Relaxed structures: amorphous Al36Si35Sc29 oxynitride with 21% N

A learned potential made each cell by melting and quenching, and set its density. DFT then relaxed only the atoms.

A cell of the glass (Al11N10O37Sc9Si11), relaxed in r2SCAN:
78
Lattice="9.8232 0 0 0 9.8232 0 0 0 9.8232" pbc="T T T"
O 5.533 5.72 0.442
Si 5.372 1.792 0.647
O 6.297 0.406 0.715
O 7.248 7.899 0.707
O 9.686 8.056 0.749
Al 1.923 5.99 0.829
O 8.424 4.068 0.994
Si 1.314 8.75 1.153
Sc 8.494 9.689 1.247
Al 0.267 3.522 1.262
Sc 6.523 4.394 1.608
O 1.753 4.447 1.69
N 2.349 7.505 1.765
N 5.158 2.733 2.111
Al 6.716 7.681 2.377
O 0.697 9.663 2.415
O 0.082 2.302 2.486
O 5.03 7.839 2.576
O 2.624 1.746 2.781
Sc 3.206 3.565 2.9
O 7.332 6.14 2.905
Si 3.534 7.455 3.005
O 7.585 9.127 2.996
Si 1.129 1.262 3.14
O 6.868 3.917 3.833
O 3.548 6.033 3.827
Al 5.699 2.541 3.917
O 3.284 8.772 4.09
Si 7.59 5.327 4.31
Si 7.357 0.13 4.402
N 5.745 0.708 4.375
O 9.212 5.069 4.507
O 8.207 1.476 4.621
O 4.305 3.333 4.741
O 1.917 3.912 4.676
N 1.15 1.001 4.838
Si 4.598 9.478 4.964
O 0.749 7.908 5.1
Al 1.94 9.204 5.318
Si 0.597 4.535 5.434
O 7.768 8.859 5.484
Sc 3.662 5.12 5.681
N 6.919 6.012 5.695
O 5.15 8.149 5.69
Al 9.507 1.601 5.773
Sc 2.627 2.218 5.891
O 3.604 0.436 5.987
O 0.077 3.268 6.352
N 1.43 5.61 6.514
Si 1.023 7.274 6.562
Si 6.137 7.273 6.642
O 2.261 8.297 6.951
O 6.33 3.197 7.149
Al 6.668 4.898 7.143
Al 8.41 8.922 7.072
O 9.225 0.662 7.253
O 3.481 3.677 7.311
N 5.133 6.033 7.474
O 9.559 7.614 7.535
O 1.865 1.472 7.562
N 6.943 8.188 7.899
Al 4.92 2.857 8.134
Sc 1.696 4.406 8.3
O 7.984 5.05 8.286
Sc 3.102 9.779 8.365
Al 0.563 1.164 8.79
Sc 8.142 3.134 8.998
N 4.351 1.467 9.143
Si 4.595 6.357 9.1
Sc 8.698 6.735 9.245
O 4.494 8.024 9.247
O 0.56 3.007 9.336
O 3.114 5.662 9.328
O 0.619 5.725 9.495
Al 6.105 8.76 9.458
O 8.748 1.191 9.662
O 6.226 3.059 9.689
N 1.643 9.77 9.704

A cell of the glass (Al11N10O37Sc9Si11), relaxed in r2SCAN:
78
Lattice="9.8232 0 0 0 9.8232 0 0 0 9.8232" pbc="T T T"
N 6.762 1.372 0.017
Si 7.486 9.639 0.014
Sc 1.792 2.087 0.312
N 6.392 8.403 0.428
O 9.018 4.609 0.628
O 3.068 3.795 0.744
O 8.946 9.405 0.83
Si 4.8 8.608 1.027
O 1.68 0.276 1.247
N 4.176 7.087 1.679
Si 0.414 9.193 1.828
Si 9.14 3.607 1.921
O 6.782 6.133 1.906
O 0.852 7.59 1.855
O 4.621 0.077 2.086
O 8.213 2.282 2.087
N 0.913 3.005 2.074
Sc 6.118 1.576 2.201
Si 2.492 3.764 2.311
Sc 8.633 6.413 2.277
Al 2.47 6.96 2.599
Si 5.418 6.402 2.688
O 3.309 2.455 2.916
O 7.286 0.235 3.058
N 2.084 5.204 3.142
Sc 2.705 0.49 3.162
N 8.674 4.57 3.247
Al 8.74 1.218 3.445
O 4.936 5.035 3.407
N 0.319 0.001 3.451
O 8.495 7.659 3.811
O 2.788 8.269 3.789
O 5.722 7.488 3.937
O 6.21 2.554 4.158
Al 7.014 8.719 4.172
Sc 0.627 4.235 4.275
Al 7.576 3.828 4.665
O 8.792 2.369 4.859
Al 9.607 8.677 4.962
Al 4.707 4.793 5.105
O 5.68 9.729 5.147
O 3.299 0.706 5.205
Sc 4.214 8.18 5.272
Al 5.226 1.666 5.394
O 8.035 9.238 5.634
O 9.004 4.841 5.695
O 3.7 6.118 5.736
O 4.115 3.161 5.772
O 6.348 4.66 5.809
O 1.424 3.196 5.952
O 0.343 7.228 6.021
O 0.735 0.366 6.217
Si 2.344 0.311 6.505
Sc 9.605 2.145 6.707
Si 9.204 6.084 6.703
Si 2.821 3.098 6.801
Al 6.682 9.511 6.803
O 6.214 1.443 7.037
N 2.775 8.596 7.002
Sc 2.22 6.366 7.079
O 7.8 6.431 7.417
N 5.438 8.229 7.358
O 2.756 1.601 7.526
Al 6.699 4.785 7.582
O 2.907 4.366 7.776
N 7.944 3.362 7.899
O 0.343 5.475 7.909
Si 3.961 8.26 8.177
O 7.775 9.143 8.271
Si 6.615 2.333 8.454
O 5.435 3.471 8.461
O 3.404 6.746 8.621
Al 6.652 7.471 8.566
O 0.551 2.636 8.726
Al 9.377 4.098 8.826
O 5.961 5.841 8.819
Sc 4.209 4.983 9.294
O 3.874 9.102 9.561

A cell of the glass (Al11N10O37Sc9Si11), relaxed in r2SCAN:
78
Lattice="9.8232 0 0 0 9.8232 0 0 0 9.8232" pbc="T T T"
O 4.67 6.115 0.206
Sc 3.067 2.465 0.508
Al 7.827 6.937 0.628
O 2.521 7.891 0.557
O 8.599 2.441 0.779
O 9.507 6.414 0.809
O 4.809 3.274 0.865
Al 2.048 9.74 0.944
N 0.206 9.567 0.975
Sc 9.314 4.323 1.134
Si 5.888 9.073 1.256
O 6.261 0.809 1.484
N 7.323 5.123 1.51
Al 3.882 6.98 1.492
O 1.772 3.659 1.565
O 3.222 0.98 1.769
Sc 8.34 0.785 1.904
N 7.331 8.318 1.882
Sc 0.844 7.252 2.118
O 2.74 6.025 2.443
N 4.879 8.252 2.497
Sc 5.553 2.393 2.612
Si 2.03 4.595 2.877
O 1.87 9.007 2.905
O 0.485 5.16 3.088
O 7.627 2.45 3.153
Al 6.883 5.054 3.315
Si 6.445 8.026 3.391
Sc 3.704 9.751 3.59
O 5.289 4.324 3.654
O 8.902 0.259 3.923
O 9.744 7.584 3.938
O 4.613 1.549 3.991
O 6.837 6.626 4.043
Al 0.607 9.219 4.085
N 2.647 3.923 4.347
O 0.197 2.654 4.518
Si 8.36 2.786 4.576
O 8.055 4.424 4.622
N 6.46 9.213 4.684
Sc 9.579 5.851 4.906
Si 4.269 4.356 4.974
Si 7.893 0.169 5.252
Si 1.46 3.213 5.435
O 4.062 5.903 5.492
N 3.814 8.691 5.503
O 1.15 9.575 5.681
N 7.646 1.794 5.771
O 1.626 6.971 5.889
Si 3.254 7.18 6.121
Si 5.353 9.13 6.052
O 4.964 3.514 6.154
O 0.688 4.439 6.247
O 8.507 8.875 6.345
O 2.147 2.197 6.448
Al 0.414 8.188 6.549
Al 6.086 2.29 6.769
O 5.222 0.717 6.871
O 9.1 6.553 6.953
O 6.032 7.996 7.089
Sc 2.519 0.41 7.178
Al 7.706 7.593 7.582
Al 0.253 5.213 7.792
N 3.512 7.387 7.817
N 1.039 8.617 8.226
O 6.764 2.936 8.32
O 9.146 0.955 8.41
Al 5.166 7.299 8.656
Al 8.419 2.48 8.838
O 9.271 4.069 8.817
O 1.505 5.898 8.758
O 6.865 6.425 8.831
Si 2.125 7.382 8.771
O 8.308 8.353 9.087
O 2.493 0.894 9.177
Si 9.596 9.41 9.16
O 5.315 8.743 9.649
Sc 6.067 4.552 9.793

A cell of the glass (Al11N10O37Sc9Si11), relaxed in r2SCAN:
78
Lattice="9.8232 0 0 0 9.8232 0 0 0 9.8232" pbc="T T T"
Si 3.899 0.393 0.122
O 7.711 5.15 0.132
N 8.991 2.125 0.286
N 4.463 1.853 0.804
Si 6.149 1.877 0.899
O 6.824 0.445 1.026
O 2.776 9.634 1.103
O 1.046 4.681 1.234
O 7.897 7.619 1.153
O 3.725 7.049 1.293
Al 9.695 7.447 1.311
Sc 0.803 0.75 1.386
O 4.059 4.272 1.847
Al 8.504 2.386 2.039
O 1.839 2.15 2.066
Sc 7.526 5.824 2.063
O 0.807 8.665 2.19
Al 3.48 2.62 2.308
O 6.713 2.641 2.297
Al 4.093 5.858 2.574
O 8.808 3.969 2.654
Si 0.381 4.827 2.71
N 9.437 6.359 2.84
Sc 2.712 8.468 2.786
O 9.064 1.021 2.921
O 5.754 6.264 3.071
O 2.982 6.662 3.724
N 4.391 2.047 3.771
O 1.42 4.556 3.883
O 4.623 9.055 3.937
Al 6.136 2.438 4.008
Al 8.4 0.298 4.385
O 7.877 8.42 4.37
O 2.39 0.221 4.511
Al 8.995 7.025 4.526
Si 4.05 0.644 4.591
Sc 5.948 7.572 4.639
O 6.994 1.203 4.975
Al 1.909 5.85 4.971
O 6.57 3.636 5.235
O 7.611 6.052 5.158
O 9.683 0.314 5.56
O 0.546 6.9 5.617
O 9.253 4.041 5.731
Si 1.405 0.487 5.866
Si 7.743 4.598 5.9
N 4.419 0.835 6.27
O 2.866 5.276 6.27
O 4.844 7.333 6.347
N 1.8 2.044 6.577
Sc 6.396 2.079 6.941
Al 0.388 3.222 6.939
O 1.823 9.076 6.877
Si 3.387 1.879 7.207
Al 3.957 6.041 7.316
Sc 3.841 8.883 7.311
N 7.319 4.539 7.545
O 8.806 2.24 7.578
O 4.458 3.019 7.661
Sc 0.253 7.836 7.835
O 7.194 0.566 8.19
O 7.689 7.27 8.183
O 3.122 7.256 8.382
O 3.175 0.87 8.541
O 0.268 4.232 8.484
Si 6.991 5.847 8.577
Si 8.674 1.098 8.772
N 5.256 5.972 8.928
Al 8.309 3.649 9.025
O 9.495 9.526 8.992
O 2.728 4.777 9.091
N 4.865 8.867 9.375
O 6.511 2.897 9.479
Si 1.198 5.191 9.515
N 0.606 6.794 9.509
Sc 4.432 3.928 9.56
Si 4.243 7.273 9.595
Sc 7.022 8.776 9.555

A cell of the glass (Al12N10O40Sc10Si11), relaxed in r2SCAN:
83
Lattice="10.014 0 0 0 10.014 0 0 0 10.014" pbc="T T T"
O 0.941 1.137 0.031
O 8.447 0.283 0.143
Al 0.921 6.896 0.284
O 4.005 9.368 0.33
O 0.337 8.617 0.652
O 2.608 6.816 0.765
Sc 9.461 4.091 0.943
Sc 6.484 3.713 1.135
O 3.227 2.333 1.223
O 4.573 4.548 1.229
Sc 4.722 0.858 1.331
O 9.807 6.041 1.298
Si 8.007 0.756 1.618
Sc 6.99 6.884 1.661
O 8.005 2.375 1.833
Sc 3.348 8.245 2.118
O 6.663 9.963 2.055
Si 3.808 3.485 2.222
Al 9.91 8.792 2.423
N 7.291 5.126 2.606
O 9.222 0.401 2.691
O 5.297 7.381 2.717
O 5.154 2.673 2.843
O 8.611 7.667 2.79
O 9.796 4.068 2.98
O 4.268 9.821 2.987
O 1.477 8.561 3.089
Al 9.246 5.903 3.152
O 2.806 4.099 3.257
Al 5.858 9.341 3.626
Sc 9.104 2.401 3.787
O 0.8 6.113 4.057
Si 6.992 4.855 4.308
O 3.368 7.252 4.322
Al 1.577 4.541 4.404
Si 4.972 6.904 4.355
Al 5.748 2.294 4.511
Al 1.633 7.589 4.579
O 6.387 0.659 4.691
N 7.357 3.208 4.83
O 8.205 5.911 4.848
O 0.748 3.031 4.943
N 5.435 5.342 4.854
N 6.027 8.068 5.045
O 4.405 2.536 5.665
O 2.214 1.027 5.904
Al 7.487 7.191 5.891
N 9.407 1.167 5.984
O 2.251 4.941 6.035
N 0.715 8.327 6.005
Si 0.914 1.955 6.152
O 8.005 8.92 6.259
Al 6.223 9.641 6.312
O 4.45 9.88 6.263
Si 3.722 1.263 6.465
Al 7.98 2.447 6.529
Si 9.505 9.514 6.501
Sc 4.287 4.675 6.72
O 6.71 1.353 7.32
O 8.729 3.797 7.373
O 1.231 2.65 7.554
N 7.278 6.475 7.56
Sc 1.099 4.684 7.733
Si 1.211 8.2 7.655
O 4.548 6.445 7.825
N 5.813 3.809 7.971
Al 7.426 4.722 8.148
O 2.676 8.631 8.073
O 5.75 8.794 8.076
N 0.012 9.362 8.13
N 4.015 1.45 8.197
Si 5.958 7.164 8.317
Si 5.628 2.194 8.39
O 3.043 4.388 8.505
O 0.903 6.757 8.486
Al 4.095 9.502 8.529
Sc 2.225 2.516 9.388
O 0.905 4.066 9.729
Sc 3.925 5.733 9.68
Si 9.984 9.95 9.687
O 7.78 4.544 9.908
O 5.863 6.824 9.938
O 5.959 1.94 10.002

A cell of the glass (Al11N10O37Sc9Si11), relaxed in r2SCAN:
78
Lattice="9.8232 0 0 0 9.8232 0 0 0 9.8232" pbc="T T T"
Si 9.417 4.996 0.103
N 0.759 3.759 0.19
Si 4.467 2.19 0.424
O 2.198 5.796 0.534
Al 6.415 4.553 0.593
N 6.303 6.412 0.567
O 3.229 1.088 1.003
Si 3.068 7.108 0.955
Sc 0.363 9.324 0.982
O 3.56 3.521 1.093
Si 2.052 4.28 1.199
N 2.167 8.5 1.18
O 8.271 8.845 1.177
O 9.028 5.838 1.528
Al 7.76 7.211 1.473
Sc 7.295 0.938 1.705
O 5.442 1.733 1.731
O 3.933 6.617 2.222
O 8.081 2.545 2.45
N 6.125 4.433 2.427
Al 5.568 6.181 2.361
Sc 2.931 0.031 2.771
N 1.505 4.359 2.791
O 0.551 0.125 2.917
Sc 4.648 2.934 3.147
Al 0.093 5.461 3.081
N 6.816 7.309 3.062
Si 7.391 3.713 3.409
O 4.534 9.003 3.531
O 6.937 0.139 3.588
O 0.084 7.223 3.585
O 3.054 1.86 3.721
Si 6.043 8.607 3.842
Sc 1.294 2.756 4.108
N 8.507 4.821 4.139
Si 0.384 8.782 4.069
N 6.351 2.8 4.541
O 1.867 8.888 4.715
Sc 8.119 6.882 4.83
O 9.285 2.237 5.031
O 8.96 9 5.068
Sc 7.83 1.03 5.199
O 5.424 5.17 5.416
O 6.228 7.993 5.385
N 1.573 3.817 5.819
Si 5.823 3.683 5.898
Sc 9.344 4.031 6.148
Al 5.278 6.726 6.187
Al 2.594 8.553 6.236
O 3.614 7.149 6.35
O 9.082 6.232 6.407
O 4.411 2.86 6.486
O 3.471 0.001 6.995
O 6.52 0.671 7.01
Si 2.748 3.589 6.978
O 6.962 3.603 7.028
Al 4.731 1.17 7.207
O 1.512 7.777 7.518
O 5.987 6.574 7.735
Al 9.553 7.369 7.653
O 9.198 2.755 7.829
O 3.183 4.904 7.783
Al 2.898 6.583 7.934
O 8.548 8.825 7.898
O 2.355 2.413 8.015
Si 7.282 9.714 8.33
Al 7.522 2.865 8.545
Al 0.788 2.355 8.808
O 4.582 1.199 8.928
O 9.566 6.288 8.998
Si 5.592 7.288 9.109
O 6.184 8.822 9.111
Sc 2.891 9.741 9.236
O 0.918 0.669 9.348
O 7.575 1.192 9.322
N 3.883 7.47 9.269
O 5.696 3.242 9.516
O 7.98 4.213 9.656
